Relaxed structures: Fm-3m Au(111) on C2/c YNbO4(010)

11 cells of Au(111) on 3 of YNbO4(010), with [1-21] along [001]; the film is strained by +4.2% and −4.4% in the plane and +0.2% along its normal. The learned potential PET-MAD placed the film on the substrate, for up to three pairs of terminations. DFT then relaxed up to 6 Å on each side of the interface, with the rest of the substrate held and the rest of the film rigid, and the same atoms of each slab alone.

The interface (Au55Nb24O96Y24), relaxed in r2SCAN+rVV10:
199
Lattice="5.0729 0 0 1.2041 15.8098 0 0 0 48" pbc="T T F"
O 2.792 1.097 7.459
O 5.225 4.184 7.46
O 3.193 6.367 7.459
O 5.627 9.454 7.46
O 3.594 11.637 7.459
O 6.028 14.724 7.46
Y 1.469 2.636 8.45
Y 1.871 7.906 8.45
Y 2.272 13.176 8.45
Nb 3.804 0.003 8.515
Nb 4.206 5.272 8.515
Nb 4.607 10.542 8.515
O 5.032 1.264 9.342
O 2.984 4.005 9.336
O 5.433 6.534 9.342
O 3.386 9.275 9.336
O 5.835 11.804 9.342
O 3.787 14.545 9.336
O 2.441 1.314 10.148
O 0.501 3.956 10.148
O 2.843 6.584 10.148
O 0.902 9.226 10.148
O 3.244 11.854 10.148
O 1.303 14.496 10.148
Nb 1.268 0.001 10.923
Nb 1.669 5.271 10.923
Nb 2.071 10.541 10.923
Y 4.007 2.635 11.171
Y 4.408 7.905 11.171
Y 4.81 13.175 11.171
O 5.134 0.844 12.047
O 2.877 4.426 12.045
O 5.536 6.114 12.047
O 3.278 9.696 12.045
O 5.937 11.384 12.047
O 3.68 14.966 12.045
O 2.663 1.791 12.931
O 0.275 3.478 12.931
O 3.065 7.061 12.931
O 0.676 8.748 12.931
O 3.466 12.331 12.931
O 1.077 14.018 12.931
Y 3.805 0 13.829
Y 4.206 5.27 13.829
Y 4.607 10.54 13.829
Nb 1.469 2.635 14.07
Nb 1.87 7.905 14.07
Nb 2.272 13.175 14.07
O 0.308 1.339 14.89
O 2.63 3.93 14.89
O 0.71 6.609 14.89
O 3.031 9.2 14.89
O 1.111 11.879 14.89
O 3.432 14.47 14.89
O 2.845 1.339 15.585
O 5.166 3.93 15.585
O 3.246 6.609 15.585
O 5.567 9.2 15.585
O 3.647 11.879 15.585
O 5.969 14.47 15.585
Nb 4.005 2.635 16.405
Nb 4.407 7.905 16.405
Nb 4.808 13.175 16.405
Y 1.268 0 16.646
Y 1.67 5.27 16.646
Y 2.071 10.54 16.646
O 5.2 1.791 17.544
O 2.811 3.478 17.544
O 5.601 7.061 17.544
O 3.212 8.748 17.544
O 6.002 12.331 17.544
O 3.614 14.018 17.544
O 2.61 0.844 18.394
O 5.401 4.426 18.394
O 3.012 6.113 18.394
O 5.802 9.696 18.394
O 3.413 11.383 18.394
O 6.203 14.966 18.394
Y 1.469 2.635 19.293
Y 1.87 7.905 19.293
Y 2.272 13.175 19.293
Nb 3.805 0 19.534
Nb 4.206 5.27 19.534
Nb 4.607 10.54 19.534
O 4.965 1.296 20.354
O 3.045 3.974 20.354
O 5.367 6.565 20.354
O 3.447 9.244 20.354
O 5.768 11.835 20.354
O 3.848 14.514 20.354
O 2.429 1.296 21.049
O 0.509 3.974 21.049
O 2.83 6.565 21.049
O 0.91 9.244 21.049
O 3.232 11.835 21.049
O 1.312 14.514 21.049
Nb 1.268 0 21.869
Nb 1.67 5.27 21.869
Nb 2.071 10.54 21.869
Y 4.005 2.635 22.11
Y 4.407 7.905 22.11
Y 4.808 13.175 22.11
O 0.074 0.844 23.008
O 2.864 4.426 23.008
O 0.475 6.113 23.008
O 3.265 9.696 23.008
O 0.877 11.383 23.008
O 3.667 14.966 23.008
O 2.668 1.785 23.886
O 0.271 3.486 23.886
O 3.065 7.05 23.877
O 0.671 8.755 23.87
O 3.471 12.325 23.871
O 1.077 14.031 23.876
Y 3.811 0.002 24.769
Y 4.201 5.269 24.769
Y 4.608 10.541 24.757
Nb 1.47 2.636 25.014
Nb 1.864 7.901 25.002
Nb 2.279 13.181 25.002
O 0.278 1.349 25.804
O 2.662 3.923 25.803
O 0.666 6.616 25.791
O 3.063 9.192 25.778
O 1.081 11.89 25.777
O 3.477 14.466 25.791
O 2.771 1.338 26.587
O 5.243 3.936 26.586
O 3.149 6.618 26.575
O 5.648 9.199 26.56
O 3.57 11.885 26.561
O 6.068 14.466 26.573
Nb 4.007 2.637 27.345
Nb 4.394 7.917 27.328
Nb 4.823 13.168 27.328
Y 2.072 10.542 27.527
Y 1.661 5.283 27.569
Y 2.483 15.801 27.569
O 5.042 1.607 28.447
O 2.974 3.67 28.447
O 5.4 6.871 28.432
O 3.388 8.977 28.422
O 5.833 12.111 28.421
O 3.819 14.215 28.433
Au 2.451 6.235 30.949
Au 2.864 0.498 30.962
Au 0.249 1.894 30.977
Au 2.658 3.384 30.981
Au 5.127 4.78 30.958
Au 4.853 7.651 31.028
Au 2.15 9.124 30.959
Au 4.595 10.546 30.978
Au 1.964 11.965 30.956
Au 4.337 13.435 31.031
Au 1.673 14.85 30.951
Au 4.345 3.244 33.335
Au 6.031 13.31 33.35
Au 4.572 0.377 33.354
Au 1.922 1.825 33.35
Au 1.689 4.691 33.367
Au 4.107 6.117 33.363
Au 1.46 7.559 33.362
Au 3.861 8.995 33.354
Au 1.2 10.434 33.358
Au 3.611 11.876 33.36
Au 3.359 14.761 33.377
Au 1.162 0.258 35.705
Au 3.577 1.695 35.705
Au 0.92 3.133 35.705
Au 3.335 4.57 35.705
Au 0.677 6.007 35.705
Au 3.093 7.444 35.705
Au 5.508 8.882 35.705
Au 2.851 10.319 35.705
Au 5.266 11.756 35.705
Au 2.608 13.193 35.705
Au 5.024 14.631 35.705
Au 2.853 0.235 38.077
Au 0.195 1.673 38.077
Au 2.611 3.11 38.077
Au 5.026 4.547 38.077
Au 2.368 5.984 38.077
Au 4.784 7.422 38.077
Au 2.126 8.859 38.077
Au 4.541 10.296 38.077
Au 1.884 11.733 38.077
Au 4.299 13.171 38.077
Au 1.641 14.608 38.077
Au 4.542 0.213 40.51
Au 1.884 1.65 40.51
Au 4.3 3.087 40.51
Au 1.642 4.524 40.51
Au 4.057 5.962 40.51
Au 1.4 7.399 40.51
Au 3.815 8.836 40.51
Au 1.158 10.273 40.51
Au 3.573 11.711 40.51
Au 5.988 13.148 40.51
Au 3.331 14.585 40.51

The strained slab of Fm-3m Au(111) alone (Au55), relaxed in r2SCAN+rVV10:
55
Lattice="5.0729 0 0 1.2041 15.8098 0 0 0 23.04" pbc="T T F"
Au 2.9 0.507 6.773
Au 0.242 1.944 6.773
Au 2.658 3.38 6.773
Au 5.073 4.819 6.774
Au 2.415 6.256 6.775
Au 4.829 7.694 6.775
Au 2.17 9.132 6.773
Au 4.585 10.57 6.773
Au 1.929 12.006 6.772
Au 4.345 13.443 6.771
Au 1.688 14.879 6.772
Au 4.586 0.42 9.168
Au 1.928 1.858 9.169
Au 4.344 3.295 9.169
Au 1.686 4.732 9.169
Au 4.102 6.17 9.169
Au 1.443 7.608 9.169
Au 3.857 9.045 9.169
Au 1.199 10.482 9.168
Au 3.615 11.92 9.169
Au 6.031 13.356 9.168
Au 3.374 14.794 9.168
Au 1.188 0.338 11.522
Au 3.603 1.775 11.522
Au 0.945 3.212 11.522
Au 3.361 4.65 11.522
Au 0.703 6.087 11.522
Au 3.119 7.524 11.522
Au 5.534 8.961 11.522
Au 2.876 10.399 11.522
Au 5.292 11.836 11.522
Au 2.634 13.273 11.522
Au 5.05 14.71 11.522
Au 2.879 0.315 13.894
Au 0.221 1.752 13.894
Au 2.636 3.19 13.894
Au 5.052 4.627 13.894
Au 2.394 6.064 13.894
Au 4.809 7.501 13.894
Au 2.152 8.939 13.894
Au 4.567 10.376 13.894
Au 1.909 11.813 13.894
Au 4.325 13.25 13.894
Au 1.667 14.688 13.894
Au 4.568 0.292 16.326
Au 1.91 1.73 16.326
Au 4.325 3.167 16.326
Au 1.668 4.604 16.326
Au 4.083 6.041 16.326
Au 1.426 7.479 16.326
Au 3.841 8.916 16.326
Au 1.183 10.353 16.326
Au 3.599 11.79 16.326
Au 6.014 13.228 16.326
Au 3.357 14.665 16.326
